Relaxed surfaces of MnV3Co4 (Im-3m)

Miller indices refer to the conventional cell with roughly a = 5.8 Å. A slab's termination, or an adsorbate's site, needn't be the most stable one. Unless it was free, the lattice is the bulk crystal's, which may come from another functional.

A (110) slab (12 Co, 3 Mn and 9 V atoms, net moment 22.6 μB), relaxed in r2SCAN+rVV10 with the first 8 atoms held:
24
Lattice="4.9685 0 0 -1.6562 4.6844 0 0 0 24.702" pbc="T T F"
Co 0.828 1.171 11.337
V 3.312 1.171 11.337
V 0 3.513 11.337
Co 2.484 3.513 11.337
Mn 0 0 13.365
Co 2.484 0 13.365
Co -0.828 2.342 13.365
V 1.656 2.342 13.365
V 3.296 1.183 7.236
V 0.016 3.502 7.236
Co 0.811 1.147 7.397
Co 2.502 3.538 7.397
V 0 0 9.311
Co 2.484 0 9.277
Co -0.828 2.342 9.277
Mn 1.656 2.342 9.326
Co 0.812 1.148 15.38
V 3.296 1.183 15.423
V 0.016 3.502 15.423
Co 2.501 3.537 15.38
Co 2.484 0 17.29
Co -0.828 2.342 17.29
V 0 0 17.488
Mn 1.656 2.342 17.491

A (211) slab (20 Co, 5 Mn and 15 V atoms, net moment 41.6 μB), relaxed in r2SCAN+rVV10 with the first 16 atoms held:
40
Lattice="4.9685 0 0 0 8.1136 0 0 0 25.0998" pbc="T T F"
V 0 0 10.793
Co 2.484 0 10.793
Mn 0 4.057 10.793
Co 2.484 4.057 10.793
Co 0.828 2.028 11.964
V 3.312 2.028 11.964
Co 0.828 6.085 11.964
V 3.312 6.085 11.964
Mn 1.656 0 13.135
Co 4.14 0 13.135
V 1.656 4.057 13.135
Co 4.14 4.057 13.135
V 0 2.028 14.307
Co 2.484 2.028 14.307
V 0 6.085 14.307
Co 2.484 6.085 14.307
V 4.936 2.046 7.286
V 4.936 6.068 7.286
Co 2.371 2.125 7.561
Co 2.371 5.988 7.561
Mn 3.325 0 8.414
V 3.335 4.057 8.407
Co 0.825 0 8.479
Co 0.807 4.057 8.453
V 1.62 2.03 9.61
Co 4.142 2.026 9.632
V 1.62 6.083 9.61
Co 4.142 6.088 9.632
Co 0.864 0 15.443
Mn 3.293 4.057 15.433
V 3.341 0 15.489
Co 0.804 4.057 15.478
Co 4.162 2.069 16.614
Co 4.162 6.044 16.614
V 1.683 2.026 16.736
V 1.683 6.088 16.736
Co 2.52 0 17.59
Co 2.458 4.057 17.667
Mn 0.044 0 17.808
V 4.928 4.057 17.793

A (321) slab (28 Co, 7 Mn and 21 V atoms, net moment 55.2 μB), relaxed in r2SCAN+rVV10 with the first 20 atoms held:
56
Lattice="4.9685 0 0 -1.6562 12.3937 0 0 0 25.2932" pbc="T T F"
V 1.656 0.885 11.113
Co 4.14 0.885 11.113
Co 0.828 7.082 11.113
Mn 3.312 7.082 11.113
V 1.656 4.869 11.88
Co 4.14 4.869 11.88
Co 0.828 11.066 11.88
V 3.312 11.066 11.88
Mn 0 2.656 12.647
Co 2.484 2.656 12.647
Co -0.828 8.853 12.647
V 1.656 8.853 12.647
Co 0.828 0.443 13.413
V 3.312 0.443 13.413
V 0 6.639 13.413
Co 2.484 6.639 13.413
Co 0.828 4.426 14.18
V 3.312 4.426 14.18
Mn 0 10.623 14.18
Co 2.484 10.623 14.18
V 0.044 11.868 7.333
Co 2.524 11.935 7.442
V 3.33 9.699 7.969
Mn 1.619 3.533 8.055
Co 0.836 9.72 8.202
Co 4.114 3.488 8.27
V -0.02 1.337 8.724
Co 2.464 1.277 8.849
V 1.709 7.536 8.764
Co -0.782 7.546 8.936
V -0.003 5.325 9.465
Co 2.475 5.332 9.624
Co -0.826 11.509 9.591
Mn 1.675 11.488 9.623
V 3.282 3.1 10.331
V -0.036 9.295 10.333
Co 2.467 9.276 10.348
Co 0.788 3.096 10.38
Co 4.179 2.235 14.928
Co 0.819 8.409 14.934
V 1.692 2.223 14.968
V 3.348 8.409 14.965
V 4.962 0.022 15.722
Co 4.123 6.174 15.689
Co 0.831 12.378 15.698
Mn 1.642 6.183 15.755
Co 2.499 3.944 16.365
V 0.01 4.015 16.536
Co -0.805 10.231 16.472
V 1.661 10.167 16.515
Co 2.583 8.123 16.986
Co 0.855 1.749 17.117
Mn 3.349 1.79 17.303
V 0.036 8.015 17.261
Co 2.557 11.924 17.821
V 0.058 11.987 17.991

A (100) slab (16 Co, 4 Mn and 12 V atoms, net moment 41 μB), relaxed in r2SCAN+rVV10 with the first 16 atoms held:
32
Lattice="5.7372 0 0 0 5.7372 0 0 0 24.6" pbc="T T F"
Co 1.434 1.434 10.149
Co 4.303 1.434 10.149
Co 1.434 4.303 10.149
Co 4.303 4.303 10.149
Mn 0 0 11.583
V 2.869 0 11.583
V 0 2.869 11.583
V 2.869 2.869 11.583
Co 1.434 1.434 13.017
Co 4.303 1.434 13.017
Co 1.434 4.303 13.017
Co 4.303 4.303 13.017
V 0 0 14.451
V 2.869 0 14.451
V 0 2.869 14.451
Mn 2.869 2.869 14.451
Co 1.402 1.402 7.404
Co 4.335 1.402 7.404
Co 1.402 4.335 7.404
Co 4.335 4.335 7.404
V 0 0 8.645
V 2.869 0 8.613
V 0 2.869 8.613
Mn 2.869 2.869 8.683
Co 1.428 1.428 15.846
Co 4.309 1.428 15.846
Co 1.428 4.309 15.846
Co 4.309 4.309 15.846
Mn 0 0 17.313
V 2.869 0 17.325
V 0 2.869 17.325
V 2.869 2.869 17.316
